Relaxed point defects in Ga4SnSb2S (I-42m)

Each is one defect in a periodic cell, named by the atoms that it adds and removes. Nearby atoms may have rearranged, and its site needn't be the most stable one. Unless it was free, the lattice is the bulk crystal's, which may come from another functional.

One S vacancy (Ga24S5Sb12Sn6, charge +2), relaxed in r2SCAN+rVV10:
47
Lattice="2.9845 -8.9536 -5.9552 2.9845 8.9536 -5.9552 8.9536 -2.9845 5.9552" pbc="T T T"
Sb 6.015 -3.046 -9.027
Ga 4.246 -1.707 -7.748
Ga 7.693 1.702 -7.726
Ga 10.528 -1.429 -7.393
Ga 4.563 4.56 -7.392
Ga 7.347 -4.532 -7.33
Sn 8.937 -2.965 -5.996
S 11.917 -0.013 -5.983
Sn 3.016 2.993 -5.978
S 5.964 5.965 -5.962
S 5.965 -5.975 -5.946
Sn 8.981 2.993 -5.916
Ga 7.442 -7.369 -4.565
Ga 10.474 -4.561 -4.591
Ga 4.574 -4.508 -4.592
Ga 13.36 -1.428 -4.609
Ga 10.543 1.401 -4.563
Ga 7.39 4.565 -4.563
Ga 4.52 7.409 -4.616
Ga 7.69 -1.665 -4.158
Ga 4.301 1.704 -4.164
Sb 6.025 -9.01 -3.072
Sb 2.946 -5.918 -3.072
Sb 11.865 -2.926 -3.07
Sb 8.965 -5.964 -2.967
Sb 8.953 5.958 -2.987
Sb 5.93 -3.027 -2.895
Sb 2.949 -0.056 -2.896
Sb 9.053 0.069 -2.868
Sb 6.046 3.062 -2.876
Ga 10.359 4.378 -1.456
Ga 10.363 -7.558 -1.426
Ga 7.573 -4.422 -1.381
Ga 1.534 1.579 -1.404
Ga 7.549 1.567 -1.357
Ga 4.43 -1.554 -1.344
Ga 10.415 -1.602 -1.343
Sn 11.892 -5.983 0.004
S 8.969 -2.975 0.027
Sn 6.012 -0.008 0.026
S 8.961 3.004 0.004
Ga 10.373 -4.4 1.417
Ga 7.55 -1.566 1.449
Ga 10.349 1.541 1.359
Sb 8.955 -5.982 2.963
Sb 8.967 0.011 2.978
Sn 8.912 -2.997 5.9

One S vacancy (Ga24S5Sb12Sn6, charge -2), loosely relaxed in r2SCAN+rVV10:
47
Lattice="2.9845 -8.9536 -5.9552 2.9845 8.9536 -5.9552 8.9536 -2.9845 5.9552" pbc="T T T"
Sn 5.955 -0.008 -11.864
Sb 5.961 -2.956 -8.946
Ga 10.457 -1.391 -7.399
Ga 5.019 -0.933 -7.421
Ga 6.916 0.946 -7.411
Ga 4.502 4.398 -7.406
Ga 7.397 -4.447 -7.323
Sn 3.242 -2.696 -6.1
Sn 8.683 2.692 -6.085
S 5.941 5.882 -5.972
S 5.971 -5.927 -5.948
Sn 8.725 -2.687 -5.841
Sn 3.225 2.703 -5.811
Ga 7.424 -7.414 -4.601
Ga 4.555 -4.43 -4.57
Ga 10.443 -4.402 -4.578
Ga 13.314 -1.334 -4.589
Ga 10.448 1.407 -4.571
Ga 7.386 4.425 -4.554
Ga 4.591 7.336 -4.564
Ga 6.981 -0.931 -4.478
Ga 5.014 1.009 -4.46
Sb 3.038 -5.974 -3.056
Sb 5.945 -8.918 -3.039
Sb 8.952 -5.936 -3.025
Sb 11.971 -2.966 -3.018
Sb 8.906 5.923 -2.976
Sb 6.002 -2.937 -2.946
Sb 8.996 -0.054 -2.902
Sb 3.015 0.044 -2.93
Sb 5.944 2.992 -2.875
Ga 10.512 -7.359 -1.452
Ga 7.39 -4.561 -1.404
Ga 4.346 -1.626 -1.397
Ga 1.541 1.569 -1.374
Ga 7.623 1.612 -1.409
Ga 10.415 4.408 -1.434
Ga 10.426 -1.639 -1.322
S 8.987 -8.853 -0.096
Sn 6.001 -0.02 -0.079
S 8.9 -3.077 0.048
S 9.006 3.008 0.041
Ga 10.465 -4.416 1.426
Ga 7.491 -1.583 1.424
Ga 10.493 1.467 1.405
Sb 8.965 -6.012 2.94
Sb 8.961 -0.006 2.973

One S vacancy (Ga24S5Sb12Sn6, charge +1, atomic moments summing to 0.6 μB), loosely relaxed in r2SCAN+rVV10:
47
Lattice="2.9845 -8.9536 -5.9552 2.9845 8.9536 -5.9552 8.9536 -2.9845 5.9552" pbc="T T T"
Sn 5.955 -0.068 -11.849
Sb 5.998 -2.976 -8.853
Ga 7.064 1.023 -7.369
Ga 4.527 4.464 -7.403
Ga 10.549 -1.346 -7.325
Ga 5.125 -0.957 -7.255
Ga 7.415 -4.472 -7.191
Sn 3.267 -2.745 -6.083
Sn 8.743 2.794 -6.069
S 5.95 5.897 -5.978
S 5.987 -5.996 -5.921
Sn 3.095 2.832 -5.889
Sn 8.803 -2.622 -5.715
Ga 6.573 -0.666 -4.748
Ga 7.462 -7.429 -4.587
Ga 4.597 -4.51 -4.564
Ga 10.566 -4.476 -4.56
Ga 10.502 1.379 -4.648
Ga 7.376 4.493 -4.567
Ga 13.367 -1.393 -4.524
Ga 4.606 7.338 -4.514
Ga 4.664 1.263 -4.337
Sb 8.92 -0.227 -3.262
Sb 6.053 -2.882 -3.115
Sb 6.01 -8.947 -2.985
Sb 3.05 -5.969 -3.003
Sb 8.985 -5.939 -3.019
Sb 12.04 -3.009 -2.894
Sb 2.902 -0.047 -2.9
Sb 5.987 3.039 -2.871
Sb 8.896 5.909 -2.926
Ga 10.533 -7.396 -1.45
Ga 7.436 -4.482 -1.466
Ga 4.374 -1.672 -1.459
Ga 7.582 1.436 -1.483
Ga 10.344 -1.613 -1.379
Ga 10.413 4.365 -1.445
Ga 1.516 1.561 -1.341
S 9.073 -8.878 -0.051
Sn 5.978 -0.105 -0.063
S 8.889 -3.047 0.013
S 8.995 2.94 -0.033
Ga 10.407 -4.433 1.347
Ga 10.432 1.559 1.428
Ga 7.488 -1.594 1.464
Sb 8.947 -6.041 2.901
Sb 8.999 -0.024 2.967

One S vacancy (Ga24S5Sb12Sn6, charge -1, atomic moments summing to 0.6 μB), loosely relaxed in r2SCAN+rVV10:
47
Lattice="2.9845 -8.9536 -5.9552 2.9845 8.9536 -5.9552 8.9536 -2.9845 5.9552" pbc="T T T"
Sn 5.96 -0.016 -11.885
Sb 5.962 -2.956 -8.913
Ga 10.473 -1.402 -7.374
Ga 5.029 -0.938 -7.355
Ga 6.947 0.977 -7.359
Ga 4.499 4.429 -7.41
Ga 7.404 -4.465 -7.317
Sn 3.244 -2.724 -6.084
Sn 8.699 2.736 -6.07
S 5.932 5.905 -5.973
S 5.985 -5.957 -5.947
Sn 8.748 -2.722 -5.829
Sn 3.194 2.743 -5.828
Ga 7.425 -7.427 -4.575
Ga 4.578 -4.475 -4.573
Ga 10.47 -4.428 -4.556
Ga 13.334 -1.368 -4.568
Ga 10.474 1.398 -4.602
Ga 7.363 4.465 -4.568
Ga 6.972 -0.948 -4.519
Ga 4.962 1.03 -4.496
Ga 4.578 7.358 -4.543
Sb 5.951 -8.923 -2.991
Sb 3.036 -5.968 -3.031
Sb 8.958 -5.944 -3.004
Sb 11.977 -2.978 -2.973
Sb 5.998 -2.941 -2.972
Sb 3.003 0.026 -2.954
Sb 8.983 -0.036 -2.953
Sb 8.898 5.925 -2.979
Sb 5.944 2.989 -2.916
Ga 10.408 4.403 -1.451
Ga 10.514 -7.385 -1.442
Ga 7.42 -4.529 -1.407
Ga 4.348 -1.622 -1.411
Ga 1.55 1.567 -1.386
Ga 7.604 1.605 -1.424
Ga 10.406 -1.616 -1.34
S 9 -8.878 -0.073
Sn 5.99 -0.02 -0.076
S 8.899 -3.054 0.032
S 9.003 3.003 0.014
Ga 10.444 -4.41 1.396
Ga 7.481 -1.576 1.424
Ga 10.474 1.501 1.413
Sb 8.956 -6.009 2.915
Sb 8.968 -0.011 2.966

One Sb vacancy (Ga24S6Sb11Sn6, charge +3), relaxed in r2SCAN+rVV10:
47
Lattice="2.9845 -8.9536 -5.9552 2.9845 8.9536 -5.9552 8.9536 -2.9845 5.9552" pbc="T T T"
Sb 5.997 -2.992 -8.928
Ga 7.458 -4.542 -7.412
Ga 4.587 -1.461 -7.366
Ga 10.422 -1.375 -7.393
Ga 7.609 1.267 -7.061
Ga 4.31 4.721 -7.118
S 6.002 -5.946 -6.025
Sn 8.969 -3 -5.953
S 6.002 -0.079 -5.891
Sn 3.012 2.839 -5.894
S 5.928 6.024 -5.894
Ga 4.711 -4.332 -4.82
Ga 13.157 -1.634 -4.829
Ga 7.429 -7.343 -4.587
Ga 10.578 -4.525 -4.559
Ga 7.384 -1.553 -4.47
Ga 4.632 1.362 -4.484
Ga 10.446 1.365 -4.494
Ga 7.339 4.619 -4.464
Ga 4.496 7.446 -4.5
Sb 5.927 -8.848 -3.033
Sb 8.997 -5.963 -3.014
Sb 3.012 -0.035 -2.992
Sb 6.011 2.964 -2.962
Sb 5.918 -3.092 -2.873
Sb 11.97 -2.961 -2.912
Sb 8.915 -0.056 -2.937
Ga 10.359 -7.607 -1.515
Ga 1.619 1.619 -1.527
Ga 7.598 -4.474 -1.413
Ga 4.379 -1.572 -1.398
Ga 10.345 -1.576 -1.401
Ga 7.552 1.558 -1.397
Ga 10.34 4.44 -1.432
Sn 11.802 -5.973 -0.087
Sn 0.103 0.029 -0.117
S 8.883 -8.915 -0.046
S 8.941 -2.999 -0.001
Sn 5.958 -0.006 -0.022
S 8.997 2.995 -0.014
Sn 5.979 -5.838 0.118
Ga 10.37 -4.376 1.402
Ga 7.517 -1.556 1.387
Ga 10.433 1.602 1.371
Sb 8.929 -5.963 2.934
Sb 8.99 0.002 2.892
Sb 5.947 -2.91 2.994

One Sb vacancy (Ga24S6Sb11Sn6, charge -3), relaxed in r2SCAN+rVV10:
47
Lattice="2.9845 -8.9536 -5.9552 2.9845 8.9536 -5.9552 8.9536 -2.9845 5.9552" pbc="T T T"
Sn 5.91 0.177 -11.721
Sb 6.037 -2.969 -8.928
Sb 8.718 0.33 -8.83
Ga 4.67 3.36 -8.196
Ga 7.485 -4.594 -7.435
Ga 10.344 -1.277 -7.403
Ga 4.526 -1.603 -7.203
Sn 3.062 2.901 -6.107
S 6.086 -5.982 -6
Sn 8.92 -2.964 -5.958
S 5.874 -0.099 -5.88
Sn 3.032 -3.22 -5.74
Ga 10.4 1.49 -4.63
Ga 7.423 4.675 -4.569
Ga 7.424 -7.426 -4.511
Ga 10.552 -4.493 -4.544
Ga 7.265 -1.469 -4.524
Ga 4.507 1.337 -4.547
Ga 4.606 7.536 -4.478
Ga 4.491 -4.967 -4.279
Ga 13.374 -1.1 -4.273
Sb 6.037 2.957 -3.063
Sb 8.963 -5.907 -2.981
Sb 8.968 -0.093 -3.022
Sb 12.02 -3.08 -2.893
Sb 5.874 -3.012 -2.943
Sb 2.953 -0.019 -2.881
Sb 12.045 2.733 -2.906
Sb 8.952 6.023 -2.896
Ga 4.176 -6.341 -2.193
Ga 7.584 1.531 -1.472
Ga 10.379 -7.489 -1.419
Ga 7.527 -4.346 -1.386
Ga 10.37 -1.688 -1.385
Ga 1.549 1.595 -1.356
Ga 10.522 4.439 -1.351
Ga 4.409 -1.558 -1.306
S 8.85 -8.889 -0.081
Sn 5.841 -5.894 -0.143
Sn 6.036 0.016 0.012
S 8.998 3.002 -0.016
S 8.966 -3.039 0.095
S 3 -2.845 0.133
Ga 10.528 1.574 1.306
Ga 10.406 -4.545 1.53
Ga 7.563 -1.546 1.47
Sb 9.04 0.066 2.946

One Sb vacancy (Ga24S6Sb11Sn6, charge +1), relaxed in r2SCAN+rVV10:
47
Lattice="2.9845 -8.9536 -5.9552 2.9845 8.9536 -5.9552 8.9536 -2.9845 5.9552" pbc="T T T"
Sb 6.013 -2.929 -8.916
Ga 4.966 3.885 -7.509
Ga 7.392 -4.563 -7.375
Ga 4.587 -1.352 -7.35
Ga 10.475 -1.282 -7.35
Ga 7.133 1.781 -7.285
S 5.901 -5.945 -5.978
Sn 8.946 -2.943 -5.995
S 5.95 0.025 -5.904
S 5.95 5.887 -5.941
Sn 8.973 3.031 -5.818
Ga 7.379 -7.322 -4.593
Ga 10.667 -4.328 -4.563
Ga 4.003 -4.88 -4.524
Ga 7.249 -1.62 -4.495
Ga 10.508 1.287 -4.517
Ga 4.508 1.355 -4.489
Ga 7.376 4.633 -4.479
Ga 4.619 7.449 -4.536
Ga 13.973 -0.97 -4.39
Sb 9.022 -5.842 -3.085
Sb 5.682 -3.256 -3.014
Sb 12.213 -2.717 -3.011
Sb 2.895 -0.099 -2.964
Sb 8.856 -0.128 -2.966
Sb 5.967 2.964 -2.978
Sb 5.842 -8.697 -2.919
Sb 12.075 2.687 -2.895
Ga 10.327 -7.51 -1.539
Ga 7.477 -4.471 -1.453
Ga 1.615 1.618 -1.48
Ga 4.365 -1.656 -1.4
Ga 10.372 -1.599 -1.399
Ga 7.522 1.545 -1.418
Ga 10.475 4.383 -1.416
Sn 11.866 -5.953 -0.108
S 9.029 -8.891 -0.029
S 8.901 -3.034 -0.042
Sn 5.916 -0.023 -0.029
Sn 0.091 0.051 -0.027
S 8.982 3.031 -0.03
Sn 11.905 -0.057 0.052
Ga 10.287 -4.506 1.388
Ga 7.518 -1.547 1.38
Ga 10.423 1.687 1.371
Sb 9.006 0.021 2.896
Sb 5.986 -2.927 3.027

One Sb vacancy (Ga24S6Sb11Sn6, charge -1), relaxed in r2SCAN+rVV10:
47
Lattice="2.9845 -8.9536 -5.9552 2.9845 8.9536 -5.9552 8.9536 -2.9845 5.9552" pbc="T T T"
Sb 6.036 -2.928 -8.921
Ga 4.932 3.906 -7.475
Ga 7.39 -4.581 -7.378
Ga 4.584 -1.357 -7.368
Ga 10.448 -1.25 -7.372
Ga 6.986 1.946 -7.388
S 5.885 -5.95 -6.015
Sn 8.937 -2.94 -6.007
Sn 3.064 -8.95 -5.91
S 5.954 0.035 -5.925
Sn 2.98 2.941 -5.947
Sn 8.977 2.959 -5.918
S 5.987 5.868 -5.91
Ga 7.357 -7.302 -4.605
Ga 10.683 -4.317 -4.577
Ga 3.908 -4.879 -4.528
Ga 7.23 -1.591 -4.514
Ga 10.518 1.321 -4.525
Ga 4.491 1.356 -4.492
Ga 7.459 4.564 -4.487
Ga 4.668 7.438 -4.511
Ga 14.054 -0.973 -4.393
Sb 9.018 -5.832 -3.105
Sb 5.681 -3.267 -3.027
Sb 12.221 -2.706 -3.019
Sb 2.941 -0.101 -2.962
Sb 8.886 -0.137 -2.973
Sb 5.975 2.953 -2.982
Sb 5.802 -8.638 -2.913
Sb 12.113 2.716 -2.908
Sb 8.977 6.001 -2.89
Ga 10.326 -7.474 -1.525
Ga 7.483 -4.448 -1.464
Ga 1.571 1.542 -1.468
Ga 4.369 -1.682 -1.388
Ga 10.395 -1.622 -1.399
Ga 7.517 1.51 -1.423
Ga 10.5 4.353 -1.377
Sn 11.871 -5.917 -0.095
S 9.025 -8.894 -0.038
S 8.884 -3.011 0.001
Sn 5.904 -0.029 -0.009
S 8.984 2.999 -0.008
Ga 10.297 -4.485 1.413
Ga 7.502 -1.54 1.422
Ga 10.448 1.62 1.402
Sb 8.98 0.032 2.939

One Sb vacancy (Ga24S6Sb11Sn6, charge +2, atomic moments summing to 0.5 μB), relaxed in r2SCAN+rVV10:
47
Lattice="2.9845 -8.9536 -5.9552 2.9845 8.9536 -5.9552 8.9536 -2.9845 5.9552" pbc="T T T"
Sb 5.97 -2.926 -8.944
Ga 7.421 -4.514 -7.449
Ga 4.569 -1.385 -7.352
Ga 10.367 -1.285 -7.4
Ga 5.099 3.92 -7.402
Ga 7.154 1.829 -7.28
S 6.012 -5.946 -6.03
Sn 8.912 -2.943 -5.993
S 5.961 0.059 -5.963
S 5.978 5.926 -5.905
Sn 8.999 3.02 -5.803
Ga 4.722 -4.34 -4.797
Ga 13.176 -1.638 -4.836
Ga 10.533 -4.445 -4.571
Ga 7.387 -7.363 -4.544
Ga 7.325 -1.462 -4.531
Ga 4.551 1.388 -4.53
Ga 7.433 4.632 -4.468
Ga 4.585 7.437 -4.512
Ga 10.526 1.347 -4.441
Sb 8.979 -5.922 -3.022
Sb 2.981 -0.044 -2.975
Sb 5.976 2.994 -3.008
Sb 5.768 -8.685 -2.95
Sb 5.935 -3.061 -2.876
Sb 11.935 -2.897 -2.899
Sb 8.875 -0.053 -2.939
Sb 8.962 6.025 -2.876
Sb 12.138 2.64 -2.81
Ga 10.373 -7.563 -1.542
Ga 1.608 1.624 -1.516
Ga 10.463 4.318 -1.45
Ga 7.566 -4.481 -1.359
Ga 4.363 -1.61 -1.352
Ga 7.485 1.566 -1.407
Ga 10.279 -1.578 -1.317
S 8.908 -8.907 -0.058
Sn 11.831 -5.967 -0.081
Sn 0.124 -0.014 -0.117
Sn 5.94 -0.017 0.019
Sn 11.89 -0.012 0.023
S 8.938 3.03 -0.023
S 8.929 -3.059 0.075
Ga 7.507 -1.587 1.418
Ga 10.391 1.687 1.356
Ga 10.343 -4.526 1.521
Sb 9.001 0.011 2.871

One Sb vacancy (Ga24S6Sb11Sn6, charge -2, atomic moments summing to 0.5 μB), relaxed in r2SCAN+rVV10:
47
Lattice="2.9845 -8.9536 -5.9552 2.9845 8.9536 -5.9552 8.9536 -2.9845 5.9552" pbc="T T T"
Sn 5.93 0.185 -11.752
Sb 6.036 -2.963 -8.918
Ga 4.607 3.396 -8.279
Ga 7.461 -4.588 -7.41
Ga 10.357 -1.285 -7.377
Ga 4.546 -1.582 -7.201
Sn 3.104 2.889 -6.08
S 6.045 -5.974 -5.974
Sn 8.921 -2.973 -5.948
S 5.9 -0.1 -5.879
Sn 3.002 -3.203 -5.794
S 5.961 6.126 -5.788
Ga 10.389 1.461 -4.627
Ga 7.431 -7.427 -4.542
Ga 10.556 -4.504 -4.545
Ga 7.271 -1.481 -4.52
Ga 4.537 1.313 -4.53
Ga 7.37 4.693 -4.521
Ga 4.591 7.569 -4.447
Ga 4.489 -4.875 -4.309
Ga 13.357 -1.155 -4.297
Sb 8.97 -5.929 -2.994
Sb 8.96 -0.099 -3.011
Sb 6.016 2.955 -3.026
Sb 5.776 -8.599 -2.862
Sb 12.007 -3.082 -2.886
Sb 5.905 -3.029 -2.904
Sb 2.955 -0.036 -2.89
Sb 12.01 2.751 -2.924
Sb 8.952 6.03 -2.895
Ga 4.232 -6.308 -2.225
Ga 10.385 -7.524 -1.452
Ga 7.591 1.536 -1.466
Ga 7.544 -4.398 -1.364
Ga 10.381 -1.67 -1.386
Ga 1.558 1.599 -1.384
Ga 4.389 -1.582 -1.301
Ga 10.506 4.443 -1.342
S 8.872 -8.902 -0.061
Sn 5.811 -5.878 -0.079
Sn 6.037 0.001 -0.011
S 9.002 2.997 -0.013
S 8.978 -3.044 0.077
Ga 10.547 1.585 1.301
Ga 10.401 -4.541 1.516
Ga 7.56 -1.56 1.45
Sb 9.052 0.049 2.911

One Sn vacancy (Ga24S6Sb12Sn5, charge +4), relaxed in r2SCAN+rVV10:
47
Lattice="2.9845 -8.9536 -5.9552 2.9845 8.9536 -5.9552 8.9536 -2.9845 5.9552" pbc="T T T"
Sb 5.888 -2.994 -8.981
Ga 7.402 -4.517 -7.42
Ga 4.564 -1.374 -7.386
Ga 10.478 -1.416 -7.345
Ga 7.347 1.388 -7.329
Ga 4.536 4.494 -7.33
Sn 8.908 -2.961 -5.968
Sn 2.995 -2.908 -5.956
S 5.942 -0.006 -5.954
S 6.027 -5.881 -5.883
Ga 7.482 -7.366 -4.561
Ga 10.439 -4.55 -4.605
Ga 7.358 -1.428 -4.55
Ga 4.547 -4.442 -4.549
Ga 4.523 1.404 -4.549
Ga 10.499 1.422 -4.509
Ga 7.404 4.491 -4.513
Ga 12.951 -0.995 -4.192
Ga 4.962 7.011 -4.189
Sb 6.009 -8.86 -2.977
Sb 3.054 -5.926 -2.981
Sb 8.971 -5.95 -2.962
Sb 11.901 -3.046 -3.029
Sb 8.939 -0.036 -3.001
Sb 5.939 2.958 -2.983
Sb 5.982 -2.972 -2.949
Sb 3.007 -0.061 -2.921
Ga 9.949 3.98 -1.758
Ga 1.995 1.98 -1.708
Ga 10.343 -1.601 -1.459
Ga 7.493 1.503 -1.468
Ga 10.408 -7.452 -1.39
Ga 7.532 -4.412 -1.419
Ga 4.468 -1.581 -1.363
S 8.941 -8.894 -0.052
Sn 5.977 -5.983 -0.014
S 3.025 -3.034 -0.018
S 8.955 -2.994 -0.011
Sn 11.917 -0.081 -0.044
Sn 6.004 -0.026 0.031
S 8.874 2.913 0.025
Ga 10.376 1.485 1.345
Ga 10.363 -4.346 1.395
Ga 7.595 -1.596 1.399
Sb 9.027 -5.98 2.981
Sb 5.95 -2.921 2.974
Sb 8.916 0.016 3.015

One Sn vacancy (Ga24S6Sb12Sn5, charge -4), loosely relaxed in r2SCAN+rVV10:
47
Lattice="2.9845 -8.9536 -5.9552 2.9845 8.9536 -5.9552 8.9536 -2.9845 5.9552" pbc="T T T"
Sb 8.805 -0.094 -9.061
Sb 5.882 2.863 -9.072
Sb 5.957 -2.986 -9.021
Ga 10.548 -1.472 -7.557
Ga 4.483 4.576 -7.561
Ga 7.365 -4.552 -7.418
Ga 4.481 -1.474 -7.441
Ga 7.402 1.439 -7.411
S 5.952 -5.98 -5.975
Sn 8.976 -2.993 -6.031
S 5.95 -0.02 -5.993
Sn 8.895 2.947 -5.844
Ga 13.502 -1.682 -4.94
Ga 4.283 7.489 -4.924
Ga 4.516 -4.583 -4.55
Ga 10.469 -4.62 -4.558
Ga 7.435 -1.431 -4.571
Ga 4.538 1.46 -4.572
Ga 7.332 -7.435 -4.539
Ga 10.677 1.569 -4.43
Ga 7.528 4.707 -4.407
Sb 11.941 -2.982 -3.081
Sb 8.886 -5.995 -2.961
Sb 5.961 -2.997 -2.999
Sb 2.963 0.034 -3.007
Sb 8.971 0.039 -2.986
Sb 6.005 2.99 -2.979
Sb 11.73 3.309 -2.656
Sb 9.265 5.764 -2.638
Ga 10.356 -7.59 -1.453
Ga 4.346 -1.584 -1.457
Ga 10.36 -1.616 -1.456
Ga 7.451 -4.457 -1.369
Ga 1.381 1.37 -1.29
Ga 7.486 1.506 -1.346
Ga 11.61 5.616 -0.601
S 8.928 -8.99 -0.08
S 2.943 -3.021 -0.088
Sn 11.922 0.009 -0.084
Sn 11.887 -5.999 -0.007
S 8.914 -3.021 0.004
Sn 5.905 -0.085 0.024
S 8.845 2.89 0.071
Ga 10.307 1.526 1.383
Ga 10.324 -4.513 1.508
Ga 7.416 -1.636 1.523
Sb 8.964 -0.056 2.974

One Sn vacancy (Ga24S6Sb12Sn5, charge +2), relaxed in r2SCAN+rVV10:
47
Lattice="2.9845 -8.9536 -5.9552 2.9845 8.9536 -5.9552 8.9536 -2.9845 5.9552" pbc="T T T"
Sb 8.75 -0.131 -9.183
Sb 5.825 2.775 -9.202
Sb 5.933 -2.981 -8.932
Ga 10.433 -1.479 -7.482
Ga 7.349 1.403 -7.488
Ga 4.5 4.458 -7.469
Ga 4.489 -1.438 -7.36
Ga 7.458 -4.479 -7.343
S 5.953 -0.003 -5.98
S 11.844 -0.035 -6.044
S 5.959 5.882 -6.021
S 6.014 -5.89 -5.899
Sn 8.993 -2.966 -5.879
Sn 2.975 2.99 -5.931
Ga 13.257 -1.762 -4.952
Ga 4.248 7.275 -4.899
Ga 4.596 1.438 -4.555
Ga 7.367 -7.46 -4.499
Ga 10.507 -4.634 -4.483
Ga 4.463 -4.541 -4.491
Ga 7.352 -1.398 -4.543
Ga 10.473 1.512 -4.452
Ga 7.486 4.485 -4.432
Sb 8.9 -6.01 -2.958
Sb 5.944 -2.984 -2.985
Sb 11.929 -3.015 -3.013
Sb 3.042 -0.043 -2.979
Sb 8.934 0.013 -2.966
Sb 5.978 2.972 -2.925
Sb 9.159 5.895 -2.825
Ga 1.98 1.973 -1.731
Ga 7.514 -4.394 -1.432
Ga 10.406 -1.521 -1.435
Ga 10.299 -7.531 -1.343
Ga 4.435 -1.6 -1.348
Ga 7.611 1.61 -1.334
Ga 10.915 4.905 -0.577
Sn 5.94 -5.999 -0.09
Sn 11.875 -5.969 0.037
S 8.974 -2.962 -0.043
Sn 6 0.007 0.03
S 9.061 3.074 0.086
Ga 10.318 -4.37 1.425
Ga 7.537 -1.637 1.424
Ga 10.333 1.556 1.468
Sb 8.867 0.001 3.018
Sb 8.91 -5.768 3.131

One Sn vacancy (Ga24S6Sb12Sn5, charge -2), relaxed in r2SCAN+rVV10:
47
Lattice="2.9845 -8.9536 -5.9552 2.9845 8.9536 -5.9552 8.9536 -2.9845 5.9552" pbc="T T T"
Sb 6.006 -2.864 -9.052
Sb 8.789 -0.075 -9.118
Sb 5.864 2.841 -9.116
Ga 10.491 -1.388 -7.525
Ga 7.361 1.417 -7.465
Ga 4.55 4.486 -7.466
Ga 7.358 -4.482 -7.4
Ga 4.52 -1.416 -7.439
Sn 2.985 -2.974 -5.957
Sn 8.997 -2.963 -5.999
S 5.934 -5.93 -5.908
S 5.931 0.012 -5.95
Sn 2.982 2.979 -5.946
Ga 13.684 -1.75 -5.201
Ga 4.207 7.649 -5.151
Ga 7.417 -1.404 -4.58
Ga 7.351 -7.361 -4.503
Ga 4.528 -4.536 -4.49
Ga 10.54 -4.534 -4.528
Ga 4.484 1.424 -4.458
Ga 10.547 1.478 -4.523
Ga 7.433 4.555 -4.502
Sb 12.082 -2.915 -3.147
Sb 8.956 -5.939 -2.975
Sb 5.991 -2.951 -2.98
Sb 8.964 0.022 -2.974
Sb 5.967 2.993 -2.934
Sb 11.909 3.101 -2.869
Sb 2.866 0.064 -2.789
Sb 9.083 5.889 -2.847
Ga 10.457 -1.57 -1.495
Ga 10.369 -7.528 -1.432
Ga 7.538 -4.387 -1.399
Ga 4.398 -1.571 -1.418
Ga 7.545 1.562 -1.352
Ga 1.251 1.258 -0.817
Ga 10.711 4.663 -0.823
S 8.922 -8.937 -0.104
S 2.973 -3.023 -0.078
Sn 5.94 -5.988 -0.046
S 8.999 -2.963 -0.007
Sn 5.945 -0.009 0.058
S 8.973 2.934 0.117
Ga 10.427 -4.391 1.477
Ga 7.542 -1.554 1.49
Ga 10.38 1.469 1.556
Sb 9.002 -0.142 3.18

One Sn vacancy (Ga24S6Sb12Sn5, charge +3, atomic moments summing to 0.5 μB), loosely relaxed in r2SCAN+rVV10:
47
Lattice="2.9845 -8.9536 -5.9552 2.9845 8.9536 -5.9552 8.9536 -2.9845 5.9552" pbc="T T T"
Sb 5.919 -2.973 -8.987
Ga 7.407 -4.523 -7.425
Ga 4.581 -1.374 -7.377
Ga 10.484 -1.405 -7.38
Ga 7.346 1.39 -7.346
Ga 4.532 4.488 -7.349
Sn 8.924 -2.95 -5.995
S 6.017 -5.875 -5.94
S 5.944 0.009 -5.932
Ga 7.464 -7.299 -4.606
Ga 10.473 -4.519 -4.62
Ga 4.602 -4.441 -4.595
Ga 7.386 -1.417 -4.557
Ga 4.49 1.404 -4.484
Ga 10.502 1.437 -4.529
Ga 7.399 4.487 -4.527
Ga 13.018 -1.002 -4.269
Ga 4.934 7.074 -4.273
Sb 6.016 -8.837 -3.015
Sb 3.08 -5.909 -3.013
Sb 8.982 -5.92 -2.995
Sb 5.996 -2.958 -2.966
Sb 11.951 -3.023 -3.049
Sb 8.962 -0.022 -3
Sb 5.958 2.954 -2.971
Sb 2.915 0.005 -2.858
Ga 9.946 3.97 -1.757
Ga 10.423 -7.455 -1.466
Ga 10.377 -1.59 -1.464
Ga 7.55 -4.391 -1.427
Ga 4.44 -1.55 -1.443
Ga 7.515 1.504 -1.441
Ga 1.542 1.544 -1.184
S 8.948 -8.872 -0.078
Sn 5.982 -5.971 -0.042
Sn 11.945 -5.908 -0.021
S 3.036 -3.029 -0.046
S 8.969 -2.976 -0.014
Sn 11.934 -0.079 -0.022
Sn 5.97 -0.025 0.017
S 8.904 2.899 0.053
Ga 10.405 -4.335 1.402
Ga 7.603 -1.543 1.407
Ga 10.396 1.432 1.425
Sb 5.957 -2.924 2.95
Sb 9.027 -5.973 2.965
Sb 8.966 -0.061 3.088
